Relaxed point defects in ZnInAlO4 (Cmcm)

Each is one defect in a periodic cell, named by the atoms that it adds and removes. Nearby atoms may have rearranged, and its site needn't be the most stable one. Unless it was free, the lattice is the bulk crystal's, which may come from another functional.

Al in place of one O atom (Al13In12O47Zn12, charge +3), loosely relaxed in r2SCAN:
84
Lattice="8.6564 -4.3984 0 0 8.7968 6.3475 0 -8.7968 6.3475" pbc="T T T"
Al 5.692 -3.146 1.518
O 4.383 -4.316 1.6
O 7.123 -4.266 1.589
Zn 2.764 -1.522 1.606
O 4.329 -0.039 1.61
O 1.545 0.28 1.576
Zn 7.779 -1.745 2.573
O 2.578 2.315 2.858
O 0.094 -2.149 3.033
O 5.905 -2.14 2.991
In 8.626 -4.472 3.163
In 2.852 -4.421 3.175
O 5.839 -6.692 3.323
O 2.965 -2.284 3.337
In 5.708 0.088 3.252
O 4.44 -4.538 4.744
Al 2.862 -1.265 4.749
O 1.489 -0.076 4.705
O 4.195 -0.056 4.745
Zn 2.815 1.502 4.724
O 1.384 4.265 4.736
O 7.323 -8.941 4.789
Zn 2.875 -7.35 4.77
Al 0.022 -5.713 4.845
Al 5.784 -5.749 4.777
O 1.406 -4.548 4.826
O 7.145 -4.543 4.774
Zn 0.02 -2.973 4.765
Zn 5.776 -2.986 4.764
O 7.28 -0.135 4.763
Al 5.745 3.089 4.769
O 4.394 4.277 4.771
Zn 0.037 5.89 4.767
Al 0.018 3.173 4.937
O 5.659 -6.713 6.243
O 2.823 -2.18 6.224
O 5.794 2.109 6.203
O 2.875 6.506 6.233
In 5.839 -8.854 6.347
In 3.017 -4.246 6.296
O 8.649 -2.306 6.26
In 8.606 4.372 6.332
O 5.811 -10.967 6.443
O 0.093 -6.608 6.395
O 5.726 -2.113 6.45
In 0.015 -0.052 6.37
In 5.728 0.005 6.39
In 2.876 4.392 6.368
O 8.586 -6.588 6.513
O 2.876 2.282 6.457
O 0.024 6.667 6.508
O 2.764 -6.489 6.614
Al 1.253 -6.182 7.691
Al 3.152 -7.604 7.946
Al 8.65 -7.596 7.944
Zn 5.883 -5.808 7.916
O 1.4 -4.375 7.886
O 4.42 -4.249 7.924
O 7.142 -4.247 7.937
Al 5.786 -3.059 7.916
O 1.512 0.142 7.941
O 7.285 0.091 7.947
Al 2.87 1.332 7.929
Al 8.637 1.27 7.938
Zn 5.737 2.899 7.944
O 1.343 4.487 7.944
Zn 8.632 -1.49 8.033
Zn 2.893 -1.394 7.97
O 4.236 0.157 7.956
O 7.272 -8.765 8.051
O 8.588 -6.571 9.363
O 5.733 -2.101 9.363
O 2.891 2.275 9.4
In 2.972 -4.308 9.538
In 0.022 -0.03 9.527
In 5.758 0.001 9.55
O 5.548 -6.624 9.628
O 2.822 -2.237 9.682
O 8.644 -2.312 9.769
O 7.125 -4.55 11.095
Zn 5.795 -2.96 11.054
Al 2.884 -1.294 11.15
O 1.514 -0.109 11.158
O 4.234 -0.104 11.165

Al in place of one O atom (Al13In12O47Zn12, charge +5), loosely relaxed in r2SCAN:
84
Lattice="8.6564 -4.3984 0 0 8.7968 6.3475 0 -8.7968 6.3475" pbc="T T T"
O 7.189 -4.271 1.54
Al 5.759 -3.171 1.467
O 1.401 0.103 1.506
O 4.482 -4.367 1.555
Zn 2.747 -1.492 1.666
Zn 7.923 -1.681 1.968
O 0.162 -2.083 2.789
O 6.034 -2.117 2.872
O 2.973 2.363 2.892
In 3.006 -4.42 3.13
In 8.65 -4.426 3.182
In 5.653 -0.016 3.238
O 3.092 -2.304 3.358
O 5.934 -6.762 3.45
O 0.165 2.038 3.474
Zn 0.183 -2.759 4.508
Zn 0.008 5.752 4.501
Zn 2.946 -7.351 4.684
O 4.577 -4.571 4.727
O 1.468 -4.382 4.724
Zn 5.947 -2.981 4.674
O 1.566 -0.199 4.732
O 7.303 -0.206 4.694
Zn 2.843 1.448 4.673
O 1.415 4.237 4.734
O 7.26 -4.602 4.819
Al 2.961 -1.333 4.804
O 4.268 -0.1 4.799
Al 5.867 3.05 4.761
O 4.521 4.244 4.769
Al 5.905 -5.776 4.902
Al 0.183 -5.627 4.877
Al 0.051 3.061 4.885
O 7.471 -8.796 5.035
In 3.085 -4.319 6.186
O 5.907 2.08 6.217
O 2.806 -2.279 6.268
O 0.149 6.41 6.303
O 3.069 6.507 6.298
O 6.028 -10.903 6.444
In 5.479 -8.852 6.395
O 3.013 -6.468 6.449
O 5.79 -2.23 6.427
In 5.859 -0.073 6.375
In 0.142 0.028 6.357
O 0.02 2.129 6.355
O 2.94 2.242 6.398
In 8.608 4.039 6.362
In 2.921 4.355 6.36
O 8.573 -6.686 6.502
O 5.899 -6.611 6.525
Al 8.292 -8.395 6.656
O 0.323 -5.629 6.711
Al 2.634 -7.479 7.848
Al 0.069 5.576 7.818
O 7.18 -4.514 7.926
Al 5.867 -3.204 7.888
O 1.583 0.148 7.946
O 4.313 0.1 7.932
Al 2.971 1.306 7.87
O 4.109 -8.597 7.991
O 7.12 -8.451 7.952
Zn 4.686 -6.101 8.014
O 4.307 -4.184 7.953
Zn 2.918 -1.445 7.989
O 7.36 0.042 7.992
Zn 5.791 2.826 8.012
O 1.446 4.443 7.959
Al 7.266 -6.431 8.065
Zn 0.102 2.886 8.108
O 8.6 -6.443 9.253
O 5.885 -2.182 9.327
O 2.967 2.271 9.332
O 5.922 -6.603 9.495
In 5.816 -0.064 9.513
In 0.159 0.015 9.589
In 2.99 -4.316 9.671
O 2.809 -2.268 9.716
O 0.077 2.101 9.896
O 7.221 -4.543 11.134
Zn 5.892 -2.976 11.058
O 4.258 -0.154 11.069
Al 2.879 -1.342 11.192
O 1.571 -0.094 11.245

Al in place of one O atom (Al13In12O47Zn12, charge -1), loosely relaxed in r2SCAN:
84
Lattice="8.6564 -4.3984 0 0 8.7968 6.3475 0 -8.7968 6.3475" pbc="T T T"
Zn 2.821 -1.517 1.489
O 4.381 -4.233 1.566
O 7.101 -4.234 1.579
Al 5.736 -3.056 1.613
O 1.452 0.053 1.554
O 8.624 -6.521 3.038
O 2.651 2.064 3.046
O 5.774 -2.117 3.082
Al 1.516 3.432 3.139
In 2.865 -4.377 3.167
In 8.595 -4.392 3.162
O 2.879 -2.259 3.225
In 5.663 0.02 3.161
O 5.743 -6.673 3.289
O 0.017 2.202 3.366
Al 8.641 -10.109 4.694
O 7.255 -8.96 4.734
Zn 2.888 -7.233 4.743
Al 5.738 -5.691 4.73
O 1.315 -4.534 4.677
Al 2.864 -1.301 4.66
O 1.482 -0.163 4.726
O 4.194 -0.095 4.737
Zn 8.618 -7.373 4.757
O 4.348 -4.556 4.751
O 7.102 -4.512 4.758
Zn 5.554 -2.966 4.803
O 7.168 -0.089 4.754
Zn 2.844 1.398 4.831
Zn 8.648 1.384 4.775
Al 5.83 3.112 4.755
O 1.135 4.061 4.829
Al 8.33 -1.408 4.925
O 4.614 4.404 4.882
O 8.534 -11.105 6.122
O 3.012 -2.25 6.087
O 2.855 6.531 6.079
O 5.824 -6.656 6.166
O 5.795 2.169 6.209
In 2.896 4.42 6.243
In 5.7 -8.748 6.314
O 8.62 -2.381 6.302
In 0.011 -0.101 6.326
In 5.737 0.07 6.345
In 8.633 4.371 6.343
O 5.905 -2.034 6.445
O 5.77 -10.862 6.53
O 2.878 -6.576 6.505
In 2.748 -4.393 6.502
O 0.09 -2.224 6.526
O 2.912 2.322 6.47
O 0 6.649 6.476
Zn 8.527 -10.066 7.713
O 4.741 -4.236 7.674
Zn 2.9 -1.353 7.724
Al 6.031 -3.05 7.85
O 4.172 -8.729 7.912
O 7.095 -8.556 7.918
Al 2.819 -7.592 7.894
Zn 5.863 -5.858 7.902
O 7.303 0.109 7.939
O 1.565 0.168 7.863
O 4.276 0.211 7.901
Al 8.64 1.305 7.938
Al 2.9 1.356 7.914
Zn 0.115 2.966 7.949
Zn 5.719 2.987 7.935
O 1.376 4.557 7.878
Al 8.613 -7.597 7.974
O 7.294 -4.314 7.96
In 3.533 -3.846 9.402
O 0.057 -2.197 9.395
O 5.731 -2.21 9.375
O 2.839 2.304 9.352
O 2.949 -1.845 9.532
In 0.129 -0.044 9.499
In 5.759 -0.019 9.499
O 5.684 -6.632 9.649
O 8.619 -2.313 9.628
O 7.235 -4.572 11.055
Al 2.894 -1.162 11.09
O 1.525 -0.034 11.144
O 4.254 -0.017 11.108
Zn 6.057 -2.899 11.181

Al in place of one O atom (Al13In12O47Zn12, charge +2, atomic moments summing to 0.6 μB), loosely relaxed in r2SCAN:
84
Lattice="8.6564 -4.3984 0 0 8.7968 6.3475 0 -8.7968 6.3475" pbc="T T T"
Al 5.67 -3.114 1.538
O 4.36 -4.281 1.591
O 7.118 -4.212 1.57
Zn 2.812 -1.492 1.62
O 1.484 0.086 1.594
Zn 7.88 -1.635 1.778
O 5.928 -2.053 2.914
O 2.9 2.282 3.038
O 0.035 -2.157 3.051
In 2.854 -4.388 3.245
In 0.009 -0.047 3.173
In 5.702 0.086 3.197
O 5.816 -6.644 3.286
O 2.924 -2.276 3.367
O 8.649 -2.326 3.366
O 4.586 -4.399 4.603
Al 8.404 -10.14 4.672
Zn 2.872 -7.375 4.748
Al 5.831 -5.687 4.728
Zn 6.111 -2.883 4.658
Al 2.883 -1.196 4.731
O 1.538 -0.038 4.721
O 1.36 4.267 4.745
O 7.19 -8.868 4.77
Zn 8.608 -7.355 4.775
O 7.224 -4.558 4.786
O 7.267 -0.182 4.763
O 4.262 -0.062 4.758
Zn 8.601 1.417 4.768
Zn 2.894 1.53 4.795
Al 0.022 3.082 4.783
Al 5.774 3.113 4.784
O 4.388 4.263 4.786
O 1.217 -4.662 4.866
O 5.649 -6.615 6.196
O 8.59 -2.282 6.228
O 5.761 2.109 6.206
O 2.917 6.513 6.244
In 5.651 -8.748 6.339
O 0.043 -6.478 6.301
O 2.804 -1.965 6.268
In 3.665 -3.818 6.388
In 0.106 -0.008 6.362
In 5.764 -0.029 6.362
In 2.845 4.406 6.354
In 8.63 4.368 6.366
O 5.839 -10.89 6.477
O 2.714 -6.602 6.52
O 8.624 -6.544 6.497
O 5.641 -2.267 6.478
O 2.836 2.306 6.52
O 8.652 2.251 6.489
Al 1.485 -5.327 6.564
O 7.172 -8.602 7.921
Al 8.614 -7.547 7.915
Zn 5.895 -5.845 7.935
O 7.261 -4.28 7.938
O 7.287 0.09 7.923
O 4.256 0.179 7.948
Al 8.629 1.287 7.94
Zn 0.062 2.942 7.943
Zn 5.727 2.951 7.909
O 4.196 -8.693 7.956
Al 2.844 -7.545 7.993
Al 5.987 -3.044 8.043
O 1.545 0.178 7.996
Al 2.896 1.361 7.97
O 1.356 4.526 7.988
Zn 2.864 -1.354 8.059
O 4.662 -4.242 8.196
O 0.09 -2.202 9.368
O 5.873 -2.043 9.446
O 2.908 2.318 9.429
In 2.873 -4.413 9.471
In 0.019 -0.064 9.547
In 5.738 0.057 9.512
O 8.644 -2.331 9.647
O 5.851 -6.63 9.675
O 2.926 -2.306 9.694
O 7.136 -4.487 11.138
Zn 5.63 -2.952 11.109
Al 2.849 -1.332 11.143
O 1.493 -0.143 11.149
O 4.189 -0.123 11.101

Al in place of one O atom (Al13In12O47Zn12, charge +4, atomic moments summing to 0.6 μB), relaxed in r2SCAN:
84
Lattice="8.6564 -4.3984 0 0 8.7968 6.3475 0 -8.7968 6.3475" pbc="T T T"
O 7.18 -4.255 1.546
Al 5.728 -3.177 1.476
O 1.417 0.08 1.517
O 4.454 -4.373 1.575
Zn 2.776 -1.506 1.651
Zn 7.907 -1.749 1.941
O 0.12 -2.084 2.823
O 6.015 -2.136 2.889
O 3.012 2.308 2.904
In 2.976 -4.417 3.183
In 8.651 -4.427 3.187
In 5.689 -0.018 3.218
O 3.067 -2.306 3.354
O 5.897 -6.731 3.463
O 0.161 2.04 3.464
Zn 0.098 -2.763 4.539
Zn 0.001 5.777 4.528
Zn 2.947 -7.329 4.715
Zn 5.892 -2.988 4.705
O 1.575 -0.178 4.724
O 7.302 -0.192 4.697
Zn 2.889 1.468 4.687
Al 5.844 3.065 4.726
O 1.393 4.249 4.745
O 4.457 4.222 4.695
Al 0.093 -5.667 4.828
O 4.515 -4.562 4.805
O 7.242 -4.6 4.825
O 1.383 -4.39 4.793
Al 2.969 -1.312 4.785
O 4.288 -0.095 4.776
Al 5.867 -5.754 4.929
Al 0.041 3.068 4.867
O 7.449 -8.798 5.044
O 5.879 2.103 6.195
In 2.993 -4.301 6.327
O 2.88 -2.22 6.255
In 0.163 0.028 6.349
O 0.042 2.128 6.329
In 2.924 4.359 6.327
O 0.114 6.463 6.322
O 3.035 6.501 6.282
O 5.941 -10.933 6.436
In 5.581 -8.84 6.379
O 5.849 -2.201 6.445
In 5.853 -0.053 6.371
O 2.939 2.249 6.418
In 8.598 4.107 6.352
O 8.603 -6.714 6.512
O 5.936 -6.611 6.54
O 3.051 -6.503 6.477
O 0.208 -5.874 6.614
Al 8.536 -8.48 6.717
Al 0.071 5.606 7.825
O 7.225 -8.498 7.933
Al 2.681 -7.527 7.858
O 7.234 -4.516 7.911
Al 5.921 -3.191 7.897
O 1.598 0.15 7.946
O 4.329 0.136 7.942
Al 2.97 1.318 7.891
O 4.153 -8.65 7.972
Al 7.318 -6.468 8.019
Zn 4.71 -6.084 8.022
O 4.417 -4.18 7.974
Zn 2.932 -1.441 7.992
O 7.36 0.071 7.984
Zn 5.775 2.829 8.005
O 1.449 4.474 7.959
Zn 0.108 2.91 8.061
O 8.619 -6.444 9.259
O 5.928 -2.155 9.331
O 2.945 2.282 9.355
O 5.962 -6.625 9.475
In 2.848 -4.31 9.536
In 5.821 -0.042 9.523
In 0.154 0.015 9.578
O 2.863 -2.234 9.724
O 0.078 2.102 9.818
Zn 5.772 -2.986 11.041
O 7.192 -4.519 11.121
O 4.271 -0.132 11.093
Al 2.891 -1.316 11.195
O 1.566 -0.079 11.242

Al in place of one Zn atom (Al13In12O48Zn11, charge +1), loosely relaxed in r2SCAN:
84
Lattice="8.6564 -4.3984 0 0 8.7968 6.3475 0 -8.7968 6.3475" pbc="T T T"
In 8.655 -4.416 0.015
O 4.41 -4.296 1.587
O 7.135 -4.281 1.586
Al 5.755 -3.113 1.587
Zn 2.857 -1.484 1.586
O 1.53 0.117 1.586
O 0.01 -2.14 3.031
O 5.794 -2.138 3.032
O 2.881 2.257 3.035
O 0.004 2.221 3.141
In 2.879 -4.424 3.172
In 8.654 -4.414 3.159
In 5.737 -0.03 3.193
O 5.786 -6.704 3.314
O 2.894 -2.305 3.316
Zn 8.652 -7.369 4.75
O 7.141 -4.529 4.74
Al 8.654 -1.324 4.714
O 7.292 -0.151 4.737
O 1.511 -0.131 4.739
O 1.36 4.247 4.737
Al 8.654 -10.12 4.807
O 7.292 -8.947 4.785
Zn 2.898 -7.366 4.753
Al 5.79 -5.734 4.76
O 1.36 -4.55 4.784
O 4.425 -4.554 4.758
Zn 5.749 -2.967 4.76
Al 2.863 -1.336 4.765
O 4.227 -0.156 4.775
Zn 2.897 1.431 4.768
Zn 8.652 1.427 4.772
Al 5.789 3.061 4.763
O 4.426 4.242 4.765
O 5.789 -6.707 6.217
O 2.842 -2.311 6.218
O 8.647 -2.293 6.162
O 5.785 2.092 6.208
O 2.892 6.491 6.205
In 5.737 -8.826 6.329
In 2.911 -4.426 6.331
In 8.655 -4.41 6.343
In 2.878 4.372 6.35
O 0.003 -6.577 6.381
In 5.773 -0.023 6.352
O 5.794 -10.935 6.489
O 2.882 -6.54 6.486
O 8.646 -6.537 6.481
O 5.749 -2.14 6.483
O 2.884 2.261 6.485
O 0.01 6.656 6.491
Al 8.652 -10.126 7.934
O 7.383 -8.794 7.936
O 4.256 -8.696 7.934
Al 2.903 -7.51 7.935
Al 8.655 -7.47 7.934
Zn 5.768 -5.857 7.935
O 1.268 -4.398 7.935
O 4.398 -4.289 7.935
O 7.124 -4.281 7.934
Al 5.763 -3.099 7.934
Zn 2.902 -1.455 7.934
O 1.517 0.117 7.935
O 4.239 0.108 7.935
O 7.3 0.089 7.935
Al 2.884 1.297 7.934
Al 8.653 1.281 7.935
Zn 0.001 2.907 7.935
Zn 5.762 2.923 7.935
O 1.353 4.491 7.935
O 8.645 -6.538 9.388
O 5.748 -2.14 9.386
O 2.883 2.261 9.383
In 2.912 -4.427 9.539
In 8.654 -4.411 9.524
In 5.773 -0.023 9.518
O 2.843 -2.311 9.65
O 5.79 -6.707 9.652
O 8.648 -2.294 9.707
O 7.141 -4.53 11.128
Zn 5.749 -2.967 11.109
Al 2.863 -1.336 11.104
O 4.227 -0.156 11.094
O 1.511 -0.131 11.129

In in place of one O atom (Al12In13O47Zn12, charge +1), loosely relaxed in r2SCAN:
84
Lattice="8.6564 -4.3984 0 0 8.7968 6.3475 0 -8.7968 6.3475" pbc="T T T"
O 4.327 -4.292 1.617
O 7.067 -4.244 1.584
Al 5.642 -3.123 1.615
Zn 2.794 -1.518 1.6
O 1.455 0.042 1.612
O 4.153 0.072 1.634
O 8.653 -6.55 3.035
O 5.871 -2.061 2.982
O 2.864 2.294 3.028
In 8.631 -4.435 3.156
In 5.675 0.058 3.207
O 5.814 -6.657 3.293
In 2.834 -4.392 3.286
O 8.585 -2.306 3.276
O 2.898 -2.273 3.354
O 4.653 -4.37 4.539
Al 8.454 -10.15 4.649
Al 5.842 -5.686 4.724
O 1.181 -4.602 4.73
Zn 6.183 -2.873 4.69
Al 2.876 -1.188 4.707
O 1.539 -0.022 4.683
Al 0.037 3.089 4.698
O 1.39 4.264 4.699
O 7.183 -8.898 4.803
Zn 8.596 -7.367 4.757
Zn 2.813 -7.348 4.765
O 7.249 -4.571 4.801
O 7.284 -0.173 4.762
O 4.253 -0.05 4.773
Zn 8.622 1.422 4.762
Zn 2.89 1.536 4.79
Al 5.783 3.09 4.793
O 4.422 4.268 4.855
O 8.628 -2.28 6.149
O 8.545 -11.073 6.154
O 5.661 -6.602 6.197
O 2.842 -1.922 6.247
O 5.763 2.097 6.22
O 2.896 6.505 6.218
In 5.589 -8.739 6.335
In 0.144 -0.014 6.346
In 3.831 -3.763 6.388
In 5.773 -0.032 6.363
In 2.838 4.402 6.374
In 8.616 4.377 6.353
O 2.688 -6.708 6.523
O 8.614 -6.544 6.486
O 5.699 -2.273 6.531
O 2.847 2.298 6.523
O 8.642 2.253 6.482
O 5.784 -10.879 6.567
In 1.523 -4.971 6.923
Zn 7.897 -10.416 7.946
O 7.055 -8.58 7.921
Al 8.479 -7.523 7.915
Zn 5.898 -5.853 7.945
O 7.318 -4.278 7.915
O 7.293 0.074 7.919
Al 8.619 1.288 7.933
Zn 0.1 2.937 7.872
Zn 5.713 2.95 7.922
Al 2.804 -7.576 7.998
Zn 2.873 -1.37 8.039
O 1.569 0.175 7.986
O 4.277 0.17 7.957
Al 2.92 1.352 7.976
O 1.35 4.536 7.965
Al 6.067 -3.035 8.112
O 4.786 -4.241 8.305
O 0.031 -2.198 9.364
O 2.908 2.307 9.43
In 3.037 -4.402 9.541
O 5.872 -2.045 9.512
In 0.038 -0.055 9.539
In 5.757 0.05 9.531
O 8.634 -2.319 9.576
O 5.796 -6.648 9.684
O 2.901 -2.307 9.677
O 7.128 -4.522 11.108
Al 2.852 -1.333 11.124
O 1.486 -0.176 11.121
O 4.172 -0.12 11.086
Zn 5.73 -2.946 11.198

In in place of one O atom (Al12In13O47Zn12, charge +3), loosely relaxed in r2SCAN:
84
Lattice="8.6564 -4.3984 0 0 8.7968 6.3475 0 -8.7968 6.3475" pbc="T T T"
O 4.41 -4.372 1.572
O 7.118 -4.351 1.569
Al 5.733 -3.202 1.56
Zn 2.853 -1.539 1.577
O 1.45 -0.015 1.571
O 3.01 2.266 2.945
O 0.059 -2.165 3.043
O 5.92 -2.164 2.959
In 8.618 -4.454 3.165
In 2.898 -4.434 3.154
In 5.716 -0.056 3.155
O 0.086 2.096 3.248
O 3.013 -2.323 3.31
O 5.831 -6.716 3.393
Zn 5.852 -2.968 4.726
Al 2.916 -1.318 4.727
O 7.31 -0.153 4.67
O 1.577 -0.12 4.696
O 4.288 -0.14 4.739
Zn 2.934 1.438 4.732
Zn 8.615 1.438 4.699
Al 0.033 3.073 4.703
Al 5.849 3.06 4.653
O 4.471 4.221 4.712
O 1.38 4.28 4.704
O 7.309 -8.948 4.817
Zn 2.946 -7.358 4.751
Zn 8.613 -7.359 4.772
Al 0.031 -5.724 4.806
Al 5.85 -5.734 4.841
O 4.476 -4.57 4.774
O 1.379 -4.517 4.79
O 7.195 -4.549 4.798
O 5.83 2.083 6.103
In 2.975 -4.359 6.247
O 2.819 -2.237 6.218
O 0.015 2.151 6.188
O 2.994 6.476 6.19
In 5.719 -8.861 6.332
O 0.071 -6.692 6.269
In 5.857 -0.048 6.324
In 0.146 0.063 6.309
In 8.616 4.344 6.323
In 2.899 4.363 6.336
O 5.907 -6.6 6.45
O 2.907 2.26 6.446
O 0.054 6.63 6.432
O 5.885 -10.972 6.5
O 3.01 -6.529 6.536
O 5.794 -2.194 6.48
O 8.537 -6.505 6.57
Zn 8.065 -10.406 7.939
O 4.18 -8.652 7.916
O 7.218 -8.526 7.916
Al 2.669 -7.589 7.913
Al 7.191 -6.437 7.916
Zn 4.639 -6.153 7.924
O 7.195 -4.49 7.917
O 4.375 -4.225 7.918
In 0.88 -3.431 7.909
Al 5.872 -3.215 7.911
Zn 3.138 -1.402 7.927
O 1.604 0.12 7.918
O 7.336 0.12 7.918
O 4.343 0.173 7.917
Al 2.947 1.323 7.915
Zn 5.776 2.829 7.923
Zn 0.054 2.964 7.931
O 1.401 4.523 7.919
Al 0.039 5.701 7.912
O 8.539 -6.503 9.253
O 5.793 -2.191 9.339
O 5.912 -6.603 9.391
O 2.905 2.261 9.384
In 5.856 -0.048 9.511
In 0.145 0.063 9.527
In 2.967 -4.362 9.588
O 2.819 -2.24 9.631
O 0.012 2.148 9.67
O 7.194 -4.55 11.037
Zn 5.843 -2.975 11.088
Al 2.911 -1.317 11.121
O 1.575 -0.115 11.142
O 4.286 -0.141 11.096

In in place of one O atom (Al12In13O47Zn12, charge +5), loosely relaxed in r2SCAN:
84
Lattice="8.6564 -4.3984 0 0 8.7968 6.3475 0 -8.7968 6.3475" pbc="T T T"
O 7.243 -4.238 1.617
Al 5.911 -3.055 1.604
O 1.497 0.097 1.636
O 4.502 -4.199 1.677
Zn 2.931 -1.394 1.659
O 0.227 -2.399 3.014
O 2.618 2.305 3.028
In 2.764 -4.503 3.084
O 5.991 -2.115 3.128
In 0.007 -0.369 3.095
In 5.742 0.125 3.119
O 6.005 -6.575 3.271
O 3.041 -2.307 3.376
Zn 4.668 -2.715 4.629
O 7.26 -9.061 4.698
Al 0.018 -5.798 4.7
Al 5.796 -5.606 4.713
O 1.343 -4.596 4.725
O 4.324 -4.599 4.708
O 7.23 -4.376 4.696
O 4.152 -0.127 4.712
O 7.169 -0.094 4.727
O 1.395 -0.048 4.709
Zn 3.019 1.509 4.69
Al 5.844 3.146 4.672
Zn 8.54 -7.495 4.773
Zn 2.882 -7.32 4.752
In 7.316 -2.184 4.804
Al 2.695 -1.223 4.751
Zn 0.062 5.655 4.761
O 1.587 4.302 4.977
O 8.589 -11.179 6.137
O 5.836 -6.654 6.113
O 2.935 -2.291 6.118
O 5.594 2.237 6.144
O 2.813 6.744 6.238
In 5.732 -8.801 6.295
In 2.8 -4.453 6.321
O 5.751 -2.153 6.27
In 5.675 0.139 6.297
Al 1.286 3.241 6.335
In 3.458 4.837 6.254
O 5.688 -10.976 6.45
O 8.623 -2.275 6.402
In 0.018 -0.147 6.393
O 2.814 -6.542 6.488
O 0.036 -2.217 6.457
O 8.554 2.213 6.451
O 2.76 2.298 6.477
Zn 0.062 -5.702 7.603
O 1.386 4.394 7.698
Zn 5.711 -5.849 7.831
O 7.099 -4.256 7.849
Al 5.664 -3.147 7.772
Al 0.012 5.58 7.838
O 7.28 -8.726 7.898
O 4.238 -8.622 7.935
Al 2.83 -7.478 7.942
O 4.326 -4.282 7.851
Zn 2.898 -1.51 7.898
O 1.547 0.044 7.89
O 4.241 0.114 7.875
O 7.22 0.127 7.854
Al 2.869 1.254 7.934
Zn 5.823 2.974 7.885
Al 8.61 -7.493 7.959
O 1.32 -4.281 7.959
Zn 7.809 -1.694 8.214
O 5.936 -2.069 9.145
O 3.007 2.233 9.346
O 8.61 -6.588 9.429
In 2.867 -4.394 9.517
In 0.035 -0.09 9.503
In 5.714 0.118 9.493
O 5.649 -6.602 9.579
O 2.936 -2.284 9.64
O 0.13 2.015 9.637
O 4.548 -4.406 10.928
Zn 6.013 -2.851 10.966
Al 2.894 -1.246 11.042
O 4.271 -0.092 11.044
O 7.196 -4.503 11.069
O 1.547 -0.093 11.056
In 0.072 -0.093 12.644

In in place of one O atom (Al12In13O47Zn12, charge -1), loosely relaxed in r2SCAN:
84
Lattice="8.6564 -4.3984 0 0 8.7968 6.3475 0 -8.7968 6.3475" pbc="T T T"
Zn 2.785 -1.527 1.545
O 4.33 -4.28 1.57
O 7.061 -4.246 1.576
Al 5.652 -3.111 1.589
O 1.447 0.027 1.562
O 8.611 -6.547 3.037
O 5.734 -2.098 3.004
O 2.662 2.083 2.959
In 2.843 -4.385 3.166
In 8.586 -4.427 3.166
In 5.592 0.047 3.181
O 5.738 -6.692 3.32
O 2.872 -2.271 3.281
O 8.502 -2.309 3.361
Zn 2.918 -7.263 4.685
O 1.352 -4.532 4.746
O 4.38 -4.538 4.723
Zn 5.679 -2.961 4.722
Al 2.858 -1.299 4.71
O 1.477 -0.165 4.723
O 7.167 -0.114 4.711
Zn 2.78 1.476 4.726
O 7.269 -8.978 4.763
Zn 8.645 -7.388 4.759
Al 0.025 -5.71 4.778
Al 5.748 -5.703 4.755
O 7.102 -4.535 4.78
O 4.165 -0.077 4.767
Zn 8.603 1.4 4.762
Al 5.867 3.111 4.814
Al 8.441 -1.37 4.854
O 1.151 4.181 4.858
O 4.71 4.436 5.035
O 2.961 -2.256 6.141
O 2.913 6.541 6.137
O 8.579 -11.099 6.208
O 5.819 -6.652 6.202
O 5.843 2.14 6.245
In 2.835 4.411 6.218
In 5.664 -8.739 6.315
O 8.634 -2.346 6.272
In 0.033 -0.076 6.315
In 5.749 0.046 6.333
O 2.907 -6.597 6.443
In 2.927 -4.406 6.424
O 5.893 -2.045 6.395
O 2.931 2.3 6.419
In 8.642 4.365 6.363
O 0.056 -2.22 6.518
O 0.009 6.646 6.483
O 5.882 -10.848 6.571
O 4.798 -4.236 7.621
Al 2.799 -7.599 7.846
Al 6.077 -3.042 7.793
Zn 2.887 -1.371 7.784
Zn 7.991 -10.366 7.906
O 4.153 -8.743 7.896
O 7.044 -8.566 7.938
Zn 5.89 -5.848 7.941
O 7.3 0.078 7.942
O 1.574 0.174 7.855
O 4.286 0.181 7.909
Al 2.923 1.347 7.868
Al 8.628 1.286 7.931
O 1.361 4.544 7.906
Al 8.49 -7.542 7.974
O 7.331 -4.287 7.958
Zn 0.117 2.944 7.958
Zn 5.705 2.962 7.961
In 1.56 -4.911 8.931
O 2.842 2.297 9.31
O 8.601 -6.535 9.389
O 5.709 -2.272 9.365
In 3.816 -3.761 9.526
In 0.162 -0.016 9.509
In 5.786 -0.033 9.499
O 2.852 -1.878 9.58
O 5.66 -6.601 9.691
O 8.617 -2.287 9.682
O 7.273 -4.574 11.062
Al 2.879 -1.179 11.13
O 4.266 -0.059 11.078
Zn 6.192 -2.872 11.209
O 1.539 -0.023 11.168
